Relaxed point defects in SnNbS2 (P63/mmc)

Each is one defect in a periodic cell, named by the atoms that it adds and removes. Nearby atoms may have rearranged, and its site needn't be the most stable one. Unless it was free, the lattice is the bulk crystal's, which may come from another functional.

One Nb vacancy (Nb17S36Sn18), relaxed in r2SCAN:
71
Lattice="-10.0349 0 0 5.0175 -8.6905 0 0 0 17.4264" pbc="T T T"
Sn -3.321 -5.78 0.206
Sn 3.321 -5.78 0.206
Sn 0 -0.027 0.206
S -1.688 -8.682 2.82
S 1.688 -8.682 2.82
S -3.314 -5.776 2.836
S 0 -5.78 2.783
S 3.314 -5.776 2.836
S -5.017 -2.914 2.82
S -1.66 -2.904 2.783
S 1.66 -2.904 2.783
S 0 -0.036 2.836
Nb -1.628 -6.712 4.357
Nb 1.628 -6.712 4.357
Nb 0 -3.862 4.357
Nb -6.753 -3.847 4.357
Nb -3.282 -3.847 4.357
Nb -8.381 -1.028 4.357
Nb -5.017 -0.966 4.357
Nb -1.654 -1.028 4.357
S -1.688 -8.682 5.893
S 1.688 -8.682 5.893
S -3.314 -5.776 5.878
S 0 -5.78 5.93
S 3.314 -5.776 5.878
S -5.017 -2.914 5.893
S -1.66 -2.904 5.93
S 1.66 -2.904 5.93
S 0 -0.036 5.878
Sn -3.321 -5.78 8.508
Sn 3.321 -5.78 8.508
Sn 0 -0.027 8.508
Sn -1.699 -8.675 8.739
Sn 1.699 -8.675 8.739
Sn -5.017 -2.927 8.739
Sn 0 -5.784 8.792
Sn -1.664 -2.901 8.792
Sn 1.664 -2.901 8.792
S -5.017 -8.685 11.507
S -1.679 -8.687 11.518
S 1.679 -8.687 11.518
S -6.685 -5.797 11.507
S -3.35 -5.797 11.507
S 0 -5.794 11.527
S -5.017 -2.904 11.518
S -1.673 -2.897 11.527
S 1.673 -2.897 11.527
Nb -3.359 -7.717 13.07
Nb 0 -7.731 13.07
Nb 3.359 -7.717 13.07
Nb -5.017 -4.844 13.07
Nb -1.691 -4.839 13.07
Nb 1.691 -4.839 13.07
Nb -6.685 -1.928 13.07
Nb -3.35 -1.928 13.07
Nb 0 -1.91 13.07
S -5.017 -8.685 14.633
S -1.679 -8.687 14.621
S 1.679 -8.687 14.621
S -6.685 -5.797 14.633
S -3.35 -5.797 14.633
S 0 -5.794 14.613
S -5.017 -2.904 14.621
S -1.673 -2.897 14.613
S 1.673 -2.897 14.613
Sn 0 -5.784 17.348
Sn -1.664 -2.901 17.348
Sn 1.664 -2.901 17.348
Sn -1.699 -8.675 17.4
Sn 1.699 -8.675 17.4
Sn -5.017 -2.927 17.4

One Sn vacancy (Nb18S36Sn17), relaxed in r2SCAN:
71
Lattice="-10.0349 0 0 5.0175 -8.6905 0 0 0 17.4264" pbc="T T T"
Sn -3.351 -5.804 0
Sn 0 -5.794 -0.001
Sn 3.351 -5.804 0
Sn -5.017 -2.897 0.001
Sn -1.667 -2.887 0
Sn 1.667 -2.887 0
Sn -6.702 0 0
Sn -3.333 0 0
S -6.69 -5.788 2.81
S -3.345 -5.788 2.81
S 0 -5.794 2.804
S -8.358 -2.9 2.81
S -5.017 -2.897 2.817
S -1.677 -2.9 2.81
S -6.685 -0.002 2.81
S -3.35 -0.002 2.81
S 0 0 2.783
Nb -5.017 -6.775 4.349
Nb -8.376 -0.958 4.349
Nb -1.659 -0.958 4.349
Nb -1.67 -6.758 4.357
Nb 1.67 -6.758 4.357
Nb -6.692 -3.863 4.365
Nb -3.343 -3.863 4.365
Nb 0 -3.865 4.357
Nb -5.017 -0.964 4.365
S -3.348 -5.8 5.909
S 0 -5.794 5.912
S 3.348 -5.8 5.909
S -5.017 -2.897 5.917
S -1.669 -2.891 5.909
S 1.669 -2.891 5.909
S -6.697 0 5.909
S -3.338 0 5.909
S 0 0 5.914
Sn -3.344 -5.792 8.713
Sn 0 -5.794 8.709
Sn 3.344 -5.792 8.713
Sn -5.017 -2.897 8.718
Sn -1.673 -2.898 8.713
Sn 1.673 -2.898 8.713
Sn -6.688 0 8.713
Sn -3.347 0 8.713
Sn 0 0 8.713
S -3.349 -5.8 11.517
S 0 -5.794 11.51
S 3.349 -5.8 11.517
S -5.017 -2.897 11.515
S -1.669 -2.891 11.517
S 1.669 -2.891 11.517
S -6.697 0 11.517
S -3.338 0 11.517
S 0 0 11.512
Nb -3.359 -7.733 13.077
Nb 0 -7.727 13.061
Nb 3.359 -7.733 13.077
Nb -5.017 -4.826 13.069
Nb -1.674 -4.827 13.061
Nb 1.674 -4.827 13.061
Nb -6.688 -1.932 13.069
Nb -3.347 -1.932 13.069
Nb 0 -1.916 13.077
S -1.668 -8.688 14.616
S 1.668 -8.688 14.616
S -3.341 -5.791 14.616
S 0 -5.794 14.61
S 3.341 -5.791 14.616
S -5.017 -2.897 14.623
S -1.673 -2.902 14.616
S 1.673 -2.902 14.616
S 0 0 14.644
